Relaxed structures from a DFT study of an adlayer of OH on Si-terminated CoSi2(111)

They can include metastable forms and reference structures, such as a clean host or a free molecule. Learned potentials proposed many of the starting structures, and made any amorphous part.

A slab (Co36H13O13Si72), relaxed in rev-vdW-DF2 with the first 54 atoms held:
134
Lattice="11.3475 0 0 -5.6737 9.8272 0 0 0 27.5" pbc="T T F"
Si 0 2.184 6
Si 3.783 2.184 6
Si 7.565 2.184 6
Si -1.891 5.46 6
Si 1.891 5.46 6
Si 5.674 5.46 6
Si -3.782 8.735 6
Si 0 8.735 6
Si 3.783 8.735 6
Co 1.891 1.092 6.772
Co 5.674 1.092 6.772
Co 9.456 1.092 6.772
Co 0 4.368 6.772
Co 3.783 4.368 6.772
Co 7.565 4.368 6.772
Co -1.891 7.643 6.772
Co 1.891 7.643 6.772
Co 5.674 7.643 6.772
Si 0 0 7.544
Si 3.783 0 7.544
Si 7.565 0 7.544
Si -1.891 3.276 7.544
Si 1.891 3.276 7.544
Si 5.674 3.276 7.544
Si -3.783 6.552 7.544
Si 0 6.552 7.544
Si 3.783 6.552 7.544
Si 1.891 1.092 9.088
Si 5.674 1.092 9.088
Si 9.456 1.092 9.088
Si 0 4.368 9.088
Si 3.783 4.368 9.088
Si 7.565 4.368 9.088
Si -1.891 7.643 9.088
Si 1.891 7.643 9.088
Si 5.674 7.643 9.088
Co 0 0 9.861
Co 3.783 0 9.861
Co 7.565 0 9.861
Co -1.891 3.276 9.861
Co 1.891 3.276 9.861
Co 5.674 3.276 9.861
Co -3.783 6.552 9.861
Co 0 6.552 9.861
Co 3.783 6.552 9.861
Si 0 2.184 10.633
Si 3.783 2.184 10.633
Si 7.565 2.184 10.633
Si -1.891 5.46 10.633
Si 1.891 5.46 10.633
Si 5.674 5.46 10.633
Si -3.782 8.735 10.633
Si 0 8.735 10.633
Si 3.783 8.735 10.633
Si -1.869 3.283 12.165
Si 1.923 3.28 12.174
Si 5.689 3.277 12.162
Si 0.034 6.535 12.184
Si 3.796 6.542 12.189
Si -3.761 6.553 12.191
Si -1.873 9.804 12.183
Si 1.908 9.795 12.176
Si 5.679 9.807 12.16
Co 0.015 2.202 12.944
Co 7.579 2.178 12.899
Co 3.818 2.182 12.966
Co 1.913 5.448 12.986
Co -1.869 5.457 12.95
Co 5.689 5.455 12.953
Co -3.791 8.742 13.005
Co 0.016 8.712 12.973
Co 3.789 8.718 13.007
Si 1.904 1.116 13.574
Si 5.7 1.081 13.612
Si 9.467 1.101 13.577
Si 7.576 4.357 13.635
Si 0.015 4.384 13.716
Si 3.797 4.365 13.688
Si -1.88 7.632 13.684
Si 1.885 7.615 13.743
Si 5.678 7.62 13.69
Si 7.706 2.079 15.178
Si 3.63 2.003 15.299
Si -0.02 2.342 15.256
Si -1.981 5.337 15.276
Si 2.012 5.326 15.319
Si 5.721 5.575 15.284
Si 3.617 8.605 15.34
Si 0.011 8.878 15.321
Si -3.587 8.542 15.36
Co 1.666 0.895 15.825
Co 9.637 0.947 15.858
Co 5.694 1.297 15.898
Co 7.426 4.221 15.932
Co 3.963 4.196 15.95
Co 0.002 4.469 16.035
Co -1.664 7.482 16.005
Co 1.739 7.523 16.049
Co 5.668 7.76 15.951
Si 1.895 3.152 16.635
Si 3.791 6.46 16.624
Si 7.604 0.073 16.672
Si 9.378 3.154 16.668
Si 7.625 6.435 16.751
Si -1.908 9.792 16.751
Si -0.036 0.422 17.349
Si 6.151 3.018 17.427
Si -0.539 6.828 17.828
O 4.677 3.757 17.929
O 5.574 8.62 17.898
O -0.189 5.175 18.002
O 1.062 7.343 18.029
O 1.996 3.093 18.314
O 3.963 6.329 18.292
O 3.689 0.127 18.411
O 9.489 3.178 18.384
H -0.864 4.571 18.416
H 4.714 4.631 18.398
O 7.399 6.737 18.408
H 1.235 8.248 18.425
H 6.359 8.214 18.361
O 1.856 9.768 18.359
H 2.934 3.09 18.607
H -1.219 2.462 18.694
H 4.349 7.146 18.674
H 7.172 0.772 18.77
O 0.034 1.303 18.783
H 0.839 1.889 18.833
O 6.843 2.562 18.891
H 7.794 2.839 18.939
H -3.104 6.873 18.901
H -1.782 9.134 18.912
O -1.326 7.261 19.287
H -0.881 7 20.115

A slab (Co36H15O15Si72), relaxed in rev-vdW-DF2 with the first 54 atoms held:
138
Lattice="11.3475 0 0 -5.6737 9.8272 0 0 0 27.5" pbc="T T F"
Si 0 2.184 6
Si 3.783 2.184 6
Si 7.565 2.184 6
Si -1.891 5.46 6
Si 1.891 5.46 6
Si 5.674 5.46 6
Si -3.782 8.735 6
Si 0 8.735 6
Si 3.783 8.735 6
Co 1.891 1.092 6.772
Co 5.674 1.092 6.772
Co 9.456 1.092 6.772
Co 0 4.368 6.772
Co 3.783 4.368 6.772
Co 7.565 4.368 6.772
Co -1.891 7.643 6.772
Co 1.891 7.643 6.772
Co 5.674 7.643 6.772
Si 0 0 7.544
Si 3.783 0 7.544
Si 7.565 0 7.544
Si -1.891 3.276 7.544
Si 1.891 3.276 7.544
Si 5.674 3.276 7.544
Si -3.783 6.552 7.544
Si 0 6.552 7.544
Si 3.783 6.552 7.544
Si 1.891 1.092 9.088
Si 5.674 1.092 9.088
Si 9.456 1.092 9.088
Si 0 4.368 9.088
Si 3.783 4.368 9.088
Si 7.565 4.368 9.088
Si -1.891 7.643 9.088
Si 1.891 7.643 9.088
Si 5.674 7.643 9.088
Co 0 0 9.861
Co 3.783 0 9.861
Co 7.565 0 9.861
Co -1.891 3.276 9.861
Co 1.891 3.276 9.861
Co 5.674 3.276 9.861
Co -3.783 6.552 9.861
Co 0 6.552 9.861
Co 3.783 6.552 9.861
Si 0 2.184 10.633
Si 3.783 2.184 10.633
Si 7.565 2.184 10.633
Si -1.891 5.46 10.633
Si 1.891 5.46 10.633
Si 5.674 5.46 10.633
Si -3.782 8.735 10.633
Si 0 8.735 10.633
Si 3.783 8.735 10.633
Si -1.868 3.262 12.179
Si 1.915 3.263 12.179
Si 5.696 3.261 12.175
Si -3.759 6.539 12.179
Si 0.022 6.537 12.175
Si 3.805 6.538 12.179
Si -5.651 9.813 12.175
Si -1.868 9.814 12.179
Si 1.914 9.814 12.179
Co 0.023 2.18 12.959
Co 3.796 2.164 12.965
Co 7.576 2.178 12.954
Co -1.878 5.44 12.965
Co 1.903 5.454 12.954
Co 5.697 5.456 12.959
Co -3.771 8.73 12.954
Co 0.023 8.731 12.959
Co 3.796 8.716 12.965
Si 9.465 1.088 13.64
Si 3.791 4.363 13.64
Si -1.883 7.639 13.64
Si 1.898 1.08 13.697
Si 5.69 1.091 13.697
Si 0.016 4.366 13.697
Si 7.571 4.356 13.697
Si 1.898 7.632 13.697
Si 5.69 7.642 13.697
Si 3.694 2.065 15.278
Si 7.705 2.11 15.259
Si 0.052 2.329 15.273
Si -1.98 5.34 15.278
Si 2.032 5.385 15.259
Si 5.726 5.604 15.273
Si 3.694 8.616 15.278
Si -3.642 8.661 15.259
Si 0.052 8.88 15.273
Co 9.716 0.948 15.941
Co 4.043 4.224 15.941
Co -1.631 7.5 15.941
Co 1.786 1.037 15.989
Co 5.683 1.204 15.989
Co 7.46 4.313 15.989
Co 0.01 4.48 15.989
Co 1.786 7.589 15.989
Co 5.683 7.755 15.989
Si 7.692 0.059 16.635
Si 2.019 3.334 16.635
Si -3.655 6.61 16.635
Si 9.45 3.155 16.657
Si 3.776 6.43 16.657
Si -1.898 9.706 16.657
Si 10.83 0.301 17.781
Si 5.156 3.577 17.781
Si -0.517 6.853 17.781
O 5.464 1.909 17.901
O -0.21 5.185 17.901
O 5.464 8.461 17.901
O 1.076 0.905 17.996
O 6.75 4.181 17.996
O 1.076 7.457 17.996
O 7.523 0.142 18.346
O 9.146 3.199 18.326
O 1.85 3.417 18.346
O 3.473 6.475 18.326
O -3.824 6.693 18.346
O -2.201 9.751 18.326
H 1.818 0.369 18.408
H 7.492 3.645 18.408
H 1.818 6.92 18.408
H 6.147 1.506 18.487
H 0.472 4.782 18.488
H 6.146 8.057 18.487
H 1.443 2.557 18.624
H 7.117 5.833 18.624
H 1.444 9.109 18.624
H 9.53 2.425 18.817
H 3.856 5.701 18.817
H -1.818 8.977 18.817
O 10.132 0.758 19.244
O 4.458 4.033 19.244
O -1.215 7.309 19.244
H 9.193 0.452 19.251
H 3.519 3.728 19.251
H -2.153 7.004 19.252

A slab (Co36H15O15Si72), relaxed in rev-vdW-DF2 with the first 54 atoms held:
138
Lattice="11.3475 0 0 -5.6737 9.8272 0 0 0 27.5" pbc="T T F"
Si 0 2.184 6
Si 3.783 2.184 6
Si 7.565 2.184 6
Si -1.891 5.46 6
Si 1.891 5.46 6
Si 5.674 5.46 6
Si -3.782 8.735 6
Si 0 8.735 6
Si 3.783 8.735 6
Co 1.891 1.092 6.772
Co 5.674 1.092 6.772
Co 9.456 1.092 6.772
Co 0 4.368 6.772
Co 3.783 4.368 6.772
Co 7.565 4.368 6.772
Co -1.891 7.643 6.772
Co 1.891 7.643 6.772
Co 5.674 7.643 6.772
Si 0 0 7.544
Si 3.783 0 7.544
Si 7.565 0 7.544
Si -1.891 3.276 7.544
Si 1.891 3.276 7.544
Si 5.674 3.276 7.544
Si -3.783 6.552 7.544
Si 0 6.552 7.544
Si 3.783 6.552 7.544
Si 1.891 1.092 9.088
Si 5.674 1.092 9.088
Si 9.456 1.092 9.088
Si 0 4.368 9.088
Si 3.783 4.368 9.088
Si 7.565 4.368 9.088
Si -1.891 7.643 9.088
Si 1.891 7.643 9.088
Si 5.674 7.643 9.088
Co 0 0 9.861
Co 3.783 0 9.861
Co 7.565 0 9.861
Co -1.891 3.276 9.861
Co 1.891 3.276 9.861
Co 5.674 3.276 9.861
Co -3.783 6.552 9.861
Co 0 6.552 9.861
Co 3.783 6.552 9.861
Si 0 2.184 10.633
Si 3.783 2.184 10.633
Si 7.565 2.184 10.633
Si -1.891 5.46 10.633
Si 1.891 5.46 10.633
Si 5.674 5.46 10.633
Si -3.782 8.735 10.633
Si 0 8.735 10.633
Si 3.783 8.735 10.633
Si -1.87 3.263 12.18
Si 1.911 3.265 12.178
Si 5.695 3.262 12.174
Si -3.757 6.535 12.18
Si 0.022 6.539 12.175
Si 3.812 6.537 12.179
Si -5.65 9.817 12.176
Si -1.869 9.812 12.179
Si 1.918 9.81 12.179
Co 7.573 2.174 12.948
Co 1.903 5.459 12.947
Co 0.022 2.186 12.969
Co 3.792 2.164 12.963
Co -1.875 5.438 12.969
Co 5.704 5.454 12.969
Co -3.773 8.727 12.951
Co 0.025 8.733 12.963
Co 3.803 8.713 12.962
Si 9.463 1.087 13.632
Si 3.788 4.364 13.626
Si -1.884 7.639 13.635
Si 1.894 1.075 13.693
Si 5.686 1.093 13.693
Si 7.579 4.348 13.706
Si 0.022 4.375 13.706
Si 1.904 7.634 13.696
Si 5.693 7.639 13.711
Si 3.669 2.063 15.272
Si 7.703 2.104 15.257
Si 0.056 2.349 15.286
Si -1.977 5.334 15.288
Si 2.04 5.386 15.255
Si 5.753 5.588 15.286
Si -3.649 8.643 15.261
Si 3.717 8.623 15.272
Si 0.06 8.876 15.271
Co 9.697 0.965 15.932
Co 4.03 4.227 15.922
Co -1.644 7.507 15.935
Co 1.765 1.007 15.977
Co 5.667 1.221 15.982
Co 7.479 4.262 16.003
Co 0.046 4.519 16.002
Co 1.807 7.589 15.989
Co 5.705 7.749 16.016
Si 7.683 0.062 16.614
Si 3.797 6.425 16.622
Si -1.886 9.697 16.617
Si 9.482 3.155 16.657
Si 2.025 3.328 16.651
Si -3.654 6.591 16.661
Si 10.754 0.286 17.779
Si 5.138 3.62 17.772
Si -0.547 6.866 17.778
O 1.016 0.853 17.971
O 5.397 1.921 17.974
O 6.757 4.047 17.964
O -0.133 5.246 17.976
O 1.069 7.463 17.966
O 5.477 8.472 17.974
O 7.504 0.156 18.325
O -1.805 3.344 18.34
O 2.002 3.284 18.342
O 7.549 6.454 18.343
O 3.656 6.583 18.326
O -2.047 9.787 18.327
H -0.767 4.601 18.413
H 7.008 4.911 18.412
H 4.827 7.87 18.426
H 1.651 0.268 18.45
H 6.218 1.649 18.454
H 1.712 6.89 18.452
H 4.115 0.77 18.615
H 1.472 2.507 18.635
H 1.418 9.129 18.608
H 9.73 2.504 18.837
H 3.975 5.764 18.807
H -2.969 6.678 18.843
H 9.092 0.55 19.209
O 10.056 0.77 19.234
H 3.497 3.831 19.216
O 4.441 4.134 19.219
O -1.311 7.241 19.232
H -1.594 8.187 19.206

A slab (Co36H15O15Si72), relaxed in rev-vdW-DF2 with the first 54 atoms held:
138
Lattice="11.3475 0 0 -5.6737 9.8272 0 0 0 27.5" pbc="T T F"
Si 0 2.184 6
Si 3.783 2.184 6
Si 7.565 2.184 6
Si -1.891 5.46 6
Si 1.891 5.46 6
Si 5.674 5.46 6
Si -3.782 8.735 6
Si 0 8.735 6
Si 3.783 8.735 6
Co 1.891 1.092 6.772
Co 5.674 1.092 6.772
Co 9.456 1.092 6.772
Co 0 4.368 6.772
Co 3.783 4.368 6.772
Co 7.565 4.368 6.772
Co -1.891 7.643 6.772
Co 1.891 7.643 6.772
Co 5.674 7.643 6.772
Si 0 0 7.544
Si 3.783 0 7.544
Si 7.565 0 7.544
Si -1.891 3.276 7.544
Si 1.891 3.276 7.544
Si 5.674 3.276 7.544
Si -3.783 6.552 7.544
Si 0 6.552 7.544
Si 3.783 6.552 7.544
Si 1.891 1.092 9.088
Si 5.674 1.092 9.088
Si 9.456 1.092 9.088
Si 0 4.368 9.088
Si 3.783 4.368 9.088
Si 7.565 4.368 9.088
Si -1.891 7.643 9.088
Si 1.891 7.643 9.088
Si 5.674 7.643 9.088
Co 0 0 9.861
Co 3.783 0 9.861
Co 7.565 0 9.861
Co -1.891 3.276 9.861
Co 1.891 3.276 9.861
Co 5.674 3.276 9.861
Co -3.783 6.552 9.861
Co 0 6.552 9.861
Co 3.783 6.552 9.861
Si 0 2.184 10.633
Si 3.783 2.184 10.633
Si 7.565 2.184 10.633
Si -1.891 5.46 10.633
Si 1.891 5.46 10.633
Si 5.674 5.46 10.633
Si -3.782 8.735 10.633
Si 0 8.735 10.633
Si 3.783 8.735 10.633
Si -1.872 3.265 12.179
Si 1.913 3.264 12.178
Si 5.695 3.261 12.175
Si -3.758 6.537 12.181
Si 0.022 6.539 12.178
Si 3.806 6.537 12.179
Si -5.651 9.81 12.174
Si -1.869 9.811 12.18
Si 1.913 9.816 12.179
Co 0.019 2.179 12.951
Co 3.795 2.163 12.962
Co 7.574 2.18 12.957
Co -1.878 5.442 12.968
Co 1.905 5.453 12.954
Co 5.697 5.454 12.959
Co -3.769 8.725 12.957
Co 0.022 8.734 12.962
Co 3.795 8.716 12.961
Si 9.463 1.088 13.637
Si 3.794 4.36 13.643
Si 1.893 1.079 13.686
Si 5.689 1.092 13.698
Si 0.015 4.365 13.693
Si 7.573 4.358 13.704
Si -1.88 7.638 13.66
Si 1.897 7.631 13.697
Si 5.688 7.64 13.694
Si 3.684 2.058 15.268
Si 7.7 2.115 15.263
Si 0.043 2.33 15.262
Si -1.976 5.352 15.287
Si 2.04 5.382 15.258
Si 5.729 5.605 15.274
Si 3.693 8.616 15.271
Si -3.65 8.654 15.268
Si 0.052 8.868 15.275
Co 9.707 0.95 15.937
Co 4.057 4.208 15.947
Co 1.763 1.034 15.967
Co 5.676 1.21 15.989
Co 7.46 4.317 15.999
Co 0.017 4.475 15.984
Co -1.647 7.51 15.972
Co 1.793 7.586 15.991
Co 5.673 7.757 15.984
Si 7.689 0.055 16.623
Si 2.019 3.33 16.627
Si -1.888 9.709 16.628
Si 9.452 3.158 16.657
Si 3.781 6.423 16.659
Si -3.662 6.611 16.654
Si 10.808 0.297 17.78
Si 5.173 3.572 17.793
Si -0.537 6.866 17.842
O -0.188 5.191 17.863
O 5.448 8.462 17.895
O 1.049 0.913 17.988
O 5.47 1.883 17.98
O 6.761 4.166 18.012
O 1.086 7.456 17.967
O 3.514 0.026 18.304
O 7.507 0.149 18.336
O 9.155 3.2 18.328
O 1.867 3.4 18.341
O 3.488 6.472 18.327
H 1.799 0.402 18.405
H 6.267 1.51 18.441
H 7.518 3.647 18.421
O -3.859 6.735 18.351
H 1.814 6.927 18.406
H 0.453 4.785 18.489
H 6.136 8.047 18.471
H 1.423 2.558 18.612
H 1.413 9.119 18.611
H 4.096 0.73 18.668
H 7.128 5.875 18.674
H 9.531 2.421 18.817
H 3.876 5.705 18.821
O 10.118 0.753 19.248
H 3.5 3.754 19.221
O 4.451 4.024 19.247
H 9.182 0.444 19.266
O -1.089 7.199 19.363
H -2.063 7.265 19.391

A slab (Co36H15O15Si72), relaxed in rev-vdW-DF2 with the first 54 atoms held:
138
Lattice="11.3475 0 0 -5.6737 9.8272 0 0 0 27.5" pbc="T T F"
Si 0 2.184 6
Si 3.783 2.184 6
Si 7.565 2.184 6
Si -1.891 5.46 6
Si 1.891 5.46 6
Si 5.674 5.46 6
Si -3.782 8.735 6
Si 0 8.735 6
Si 3.783 8.735 6
Co 1.891 1.092 6.772
Co 5.674 1.092 6.772
Co 9.456 1.092 6.772
Co 0 4.368 6.772
Co 3.783 4.368 6.772
Co 7.565 4.368 6.772
Co -1.891 7.643 6.772
Co 1.891 7.643 6.772
Co 5.674 7.643 6.772
Si 0 0 7.544
Si 3.783 0 7.544
Si 7.565 0 7.544
Si -1.891 3.276 7.544
Si 1.891 3.276 7.544
Si 5.674 3.276 7.544
Si -3.783 6.552 7.544
Si 0 6.552 7.544
Si 3.783 6.552 7.544
Si 1.891 1.092 9.088
Si 5.674 1.092 9.088
Si 9.456 1.092 9.088
Si 0 4.368 9.088
Si 3.783 4.368 9.088
Si 7.565 4.368 9.088
Si -1.891 7.643 9.088
Si 1.891 7.643 9.088
Si 5.674 7.643 9.088
Co 0 0 9.861
Co 3.783 0 9.861
Co 7.565 0 9.861
Co -1.891 3.276 9.861
Co 1.891 3.276 9.861
Co 5.674 3.276 9.861
Co -3.783 6.552 9.861
Co 0 6.552 9.861
Co 3.783 6.552 9.861
Si 0 2.184 10.633
Si 3.783 2.184 10.633
Si 7.565 2.184 10.633
Si -1.891 5.46 10.633
Si 1.891 5.46 10.633
Si 5.674 5.46 10.633
Si -3.782 8.735 10.633
Si 0 8.735 10.633
Si 3.783 8.735 10.633
Si -1.869 3.258 12.181
Si 1.925 3.254 12.182
Si 5.703 3.261 12.177
Si -3.764 6.541 12.177
Si 0.019 6.535 12.175
Si 3.8 6.537 12.178
Si -5.66 9.815 12.172
Si -1.865 9.816 12.178
Si 1.909 9.814 12.18
Co -3.778 8.74 12.937
Co 0.029 2.176 12.958
Co 3.818 2.158 12.972
Co 7.576 2.172 12.961
Co -1.884 5.438 12.964
Co 1.899 5.447 12.951
Co 5.692 5.458 12.962
Co 0.022 8.731 12.962
Co 3.786 8.716 12.966
Si 9.468 1.086 13.642
Si 3.789 4.361 13.642
Si -1.895 7.644 13.618
Si 1.914 1.087 13.7
Si 5.703 1.079 13.738
Si 0.01 4.364 13.691
Si 7.562 4.35 13.694
Si 1.893 7.622 13.702
Si 5.687 7.65 13.683
Si -3.661 8.682 15.24
Si 3.76 2.071 15.288
Si 7.708 2.085 15.271
Si 0.069 2.326 15.268
Si -2.015 5.331 15.273
Si 2.036 5.375 15.263
Si 5.702 5.634 15.277
Si 3.666 8.606 15.279
Si 0.055 8.832 15.278
Co 9.735 0.954 15.94
Co 4.038 4.237 15.944
Co -1.713 7.496 15.908
Co 1.839 1.059 15.989
Co 7.42 4.294 15.981
Co -0.014 4.478 15.976
Co 1.776 7.536 15.997
Co 5.678 7.806 15.964
Co 5.748 1.144 16.066
Si 9.435 3.158 16.643
Si 2.021 3.348 16.621
Si -3.711 6.61 16.616
Si -1.876 9.686 16.623
Si 7.733 0.011 16.683
Si 3.784 6.438 16.692
Si -0.647 6.83 17.745
Si 10.894 0.385 17.776
Si 5.11 3.551 17.796
O -0.299 5.172 17.881
O 0.943 7.353 17.947
O 5.48 8.546 17.875
O 1.161 0.946 17.975
O 5.516 1.898 17.998
O 6.706 4.145 17.98
O 3.641 0 18.338
O 9.118 3.21 18.303
O 1.838 3.475 18.328
O 7.45 6.668 18.326
H 1.864 0.412 18.432
H 7.412 3.584 18.412
O 3.706 6.593 18.351
H 1.08 8.217 18.409
O 2.152 9.58 18.406
H 4.854 1.321 18.458
H 0.453 4.886 18.45
H 6.074 8.073 18.502
H 1.435 2.628 18.637
H 7.059 5.796 18.593
H 2.78 8.836 18.566
H 9.601 2.524 18.826
H 3.945 5.774 18.849
H -1.758 8.985 18.807
H 3.426 3.807 19.196
O 4.395 3.999 19.247
H -2.292 7.032 19.205
O -1.347 7.321 19.201
O 10.302 0.881 19.281
H 9.362 0.623 19.392

A slab (Co36H18O18Si72), relaxed in rev-vdW-DF2 with the first 54 atoms held:
144
Lattice="11.3475 0 0 -5.6737 9.8272 0 0 0 27.5" pbc="T T F"
Si 0 2.184 6
Si 3.783 2.184 6
Si 7.565 2.184 6
Si -1.891 5.46 6
Si 1.891 5.46 6
Si 5.674 5.46 6
Si -3.782 8.735 6
Si 0 8.735 6
Si 3.783 8.735 6
Co 1.891 1.092 6.772
Co 5.674 1.092 6.772
Co 9.456 1.092 6.772
Co 0 4.368 6.772
Co 3.783 4.368 6.772
Co 7.565 4.368 6.772
Co -1.891 7.643 6.772
Co 1.891 7.643 6.772
Co 5.674 7.643 6.772
Si 0 0 7.544
Si 3.783 0 7.544
Si 7.565 0 7.544
Si -1.891 3.276 7.544
Si 1.891 3.276 7.544
Si 5.674 3.276 7.544
Si -3.783 6.552 7.544
Si 0 6.552 7.544
Si 3.783 6.552 7.544
Si 1.891 1.092 9.088
Si 5.674 1.092 9.088
Si 9.456 1.092 9.088
Si 0 4.368 9.088
Si 3.783 4.368 9.088
Si 7.565 4.368 9.088
Si -1.891 7.643 9.088
Si 1.891 7.643 9.088
Si 5.674 7.643 9.088
Co 0 0 9.861
Co 3.783 0 9.861
Co 7.565 0 9.861
Co -1.891 3.276 9.861
Co 1.891 3.276 9.861
Co 5.674 3.276 9.861
Co -3.783 6.552 9.861
Co 0 6.552 9.861
Co 3.783 6.552 9.861
Si 0 2.184 10.633
Si 3.783 2.184 10.633
Si 7.565 2.184 10.633
Si -1.891 5.46 10.633
Si 1.891 5.46 10.633
Si 5.674 5.46 10.633
Si -3.782 8.735 10.633
Si 0 8.735 10.633
Si 3.783 8.735 10.633
Si 7.613 0.005 12.181
Si -1.856 3.259 12.179
Si 1.89 3.272 12.183
Si 5.709 3.261 12.179
Si 3.807 6.55 12.198
Si 7.576 6.518 12.189
Si -0.002 6.563 12.179
Si -1.88 9.818 12.172
Si 5.696 9.777 12.184
Co 3.789 2.185 12.924
Co 7.619 2.191 12.941
Co -1.887 5.435 12.943
Co 1.877 5.481 12.94
Co -3.746 8.691 12.942
Co 0.022 8.78 12.913
Co 0.006 2.128 12.953
Co 5.696 5.434 12.968
Co 3.799 8.728 13.001
Si 1.928 1.057 13.711
Si 5.704 1.151 13.703
Si 0.001 4.317 13.707
Si 3.764 4.381 13.678
Si -1.832 7.617 13.727
Si 5.699 7.625 13.742
Si 9.461 1.081 13.832
Si 7.578 4.348 13.811
Si 1.881 7.668 13.753
Si 0.002 2.126 15.235
Si 3.756 2.125 15.198
Si 1.902 5.478 15.238
Si -3.607 8.659 15.25
Si 0.011 8.932 15.165
Si 7.676 2.185 15.26
Si -1.888 5.365 15.266
Si 5.702 5.482 15.283
Si 3.681 8.75 15.336
Co 3.794 4.363 15.914
Co 1.903 0.993 15.989
Co 5.653 1.189 15.98
Co 0.03 4.301 15.961
Co -1.628 7.502 16.016
Co 5.731 7.647 16
Co 1.679 7.689 16.111
Co 9.599 1.086 16.217
Co 7.409 4.325 16.184
Si 1.919 3.238 16.56
Si 3.645 6.555 16.649
Si -3.665 6.523 16.665
Si 3.815 0.463 17.164
Si -1.25 3.011 17.302
Si 0.077 6.82 17.408
O 8.271 0.8 17.726
O 4.461 3.713 17.738
O -1.985 8.675 17.687
Si 1.692 9.182 17.746
Si 10.9 0.147 17.822
O 8.714 3.896 17.811
O 0.099 5.181 17.808
O 1.107 0.762 17.87
O 5.635 8.32 17.908
Si 6.112 3.954 18.005
O 5.908 0.198 18.098
H 7.815 1.586 18.122
O 1.987 3.375 18.292
H -2.41 4.698 18.336
H 0.862 4.841 18.337
O 3.77 6.535 18.379
O -3.469 6.583 18.373
H 4.954 7.763 18.372
H -1.333 8.422 18.422
H 3.805 3.869 18.453
H 1.765 0.536 18.57
H -3.127 7.462 18.635
H 5.984 1.004 18.682
O 3.542 1.112 18.71
H 3.152 2.014 18.694
H 1.12 3.027 18.682
H 4.496 5.952 18.76
O -0.53 2.903 18.853
O 6.543 2.595 18.985
O -0.284 7.365 19.003
O 5.945 5.121 19.22
H 6.664 5.811 19.151
H 2.685 7.778 19.202
H -0.768 2.066 19.332
O 2.187 8.628 19.286
O 10.407 0.358 19.433
H 0.459 7.803 19.475
H 9.508 0.01 19.619
H 6.702 2.86 19.909

A slab (Co36H18O18Si72), relaxed in rev-vdW-DF2 with the first 54 atoms held:
144
Lattice="11.3475 0 0 -5.6737 9.8272 0 0 0 27.5" pbc="T T F"
Si 0 2.184 6
Si 3.783 2.184 6
Si 7.565 2.184 6
Si -1.891 5.46 6
Si 1.891 5.46 6
Si 5.674 5.46 6
Si -3.782 8.735 6
Si 0 8.735 6
Si 3.783 8.735 6
Co 1.891 1.092 6.772
Co 5.674 1.092 6.772
Co 9.456 1.092 6.772
Co 0 4.368 6.772
Co 3.783 4.368 6.772
Co 7.565 4.368 6.772
Co -1.891 7.643 6.772
Co 1.891 7.643 6.772
Co 5.674 7.643 6.772
Si 0 0 7.544
Si 3.783 0 7.544
Si 7.565 0 7.544
Si -1.891 3.276 7.544
Si 1.891 3.276 7.544
Si 5.674 3.276 7.544
Si -3.783 6.552 7.544
Si 0 6.552 7.544
Si 3.783 6.552 7.544
Si 1.891 1.092 9.088
Si 5.674 1.092 9.088
Si 9.456 1.092 9.088
Si 0 4.368 9.088
Si 3.783 4.368 9.088
Si 7.565 4.368 9.088
Si -1.891 7.643 9.088
Si 1.891 7.643 9.088
Si 5.674 7.643 9.088
Co 0 0 9.861
Co 3.783 0 9.861
Co 7.565 0 9.861
Co -1.891 3.276 9.861
Co 1.891 3.276 9.861
Co 5.674 3.276 9.861
Co -3.783 6.552 9.861
Co 0 6.552 9.861
Co 3.783 6.552 9.861
Si 0 2.184 10.633
Si 3.783 2.184 10.633
Si 7.565 2.184 10.633
Si -1.891 5.46 10.633
Si 1.891 5.46 10.633
Si 5.674 5.46 10.633
Si -3.782 8.735 10.633
Si 0 8.735 10.633
Si 3.783 8.735 10.633
Si 1.913 3.246 12.171
Si -1.879 3.308 12.197
Si 5.696 3.257 12.177
Si -3.744 6.545 12.172
Si -0.001 6.542 12.174
Si 3.808 6.51 12.162
Si -5.649 9.818 12.172
Si -1.878 9.814 12.186
Si 1.877 9.804 12.184
Co 0.018 2.198 12.947
Co 1.88 5.424 12.909
Co 5.728 5.436 12.943
Co 3.796 8.689 12.916
Co 3.809 2.176 12.953
Co 7.56 2.17 12.972
Co -1.879 5.5 13.039
Co -3.766 8.713 12.957
Co -0.038 8.709 13.014
Si 9.472 1.074 13.608
Si 1.875 7.623 13.632
Si 1.897 1.081 13.683
Si 5.677 1.052 13.745
Si 3.786 4.374 13.658
Si 5.689 7.621 13.677
Si -0.01 4.379 13.78
Si 7.61 4.36 13.752
Si -1.896 7.662 13.877
Si 0.086 2.216 15.23
Si 3.844 2.311 15.231
Si 5.808 5.409 15.198
Si 1.799 5.479 15.189
Si -3.849 8.662 15.229
Si 3.845 8.847 15.177
Si 7.488 2.074 15.287
Si -1.841 5.678 15.424
Si 0.141 8.59 15.384
Co 2.053 1.021 15.949
Co 9.478 1.184 15.903
Co 3.809 4.58 15.913
Co 2.18 7.601 15.906
Co 5.586 1.018 16.043
Co 5.578 7.559 15.971
Co 0.039 4.332 16.097
Co 7.742 4.271 16.063
Co -1.777 7.976 16.41
Si 0.002 0.08 16.533
Si 2.019 3.283 16.544
Si 5.654 3.303 16.581
Si 2.027 9.743 16.672
Si 7.182 6.199 17.053
O 0.466 5.694 17.677
Si 9.509 2.38 17.754
O 3.495 5.302 17.83
Si 3.189 6.958 17.777
O -3.397 7.567 17.777
O 8.344 3.594 17.921
H -4.066 8.28 17.882
O 2.629 0.717 17.967
O -0.506 3.366 17.978
O 4.819 7.513 17.976
Si -0.748 6.802 18.087
Si -1.712 9.492 18.133
O 5.218 0.787 18.16
H 0.367 3.035 18.331
O 2.009 3.18 18.255
O 5.418 3.386 18.267
O -5.471 9.806 18.269
H 1.796 0.391 18.417
H 8.755 4.377 18.411
H 0.737 5.146 18.443
O 1.891 9.788 18.4
H 6.121 0.409 18.472
H 2.446 2.331 18.514
H 3.912 4.783 18.547
H 5.368 6.806 18.467
H 5.396 8.965 18.521
H 5.329 2.468 18.628
O 6.536 5.75 18.581
H 6.23 4.808 18.667
H 8.2 0.618 18.843
O -1.852 5.784 18.898
O 9.364 1.601 19.269
O 2.628 7.277 19.343
H 10.148 1.03 19.408
H -2.55 6.283 19.364
O -0.006 7.569 19.379
H 2.507 8.253 19.395
H 0.954 7.338 19.482
O -2.044 9.098 19.714
H -1.313 8.579 20.111
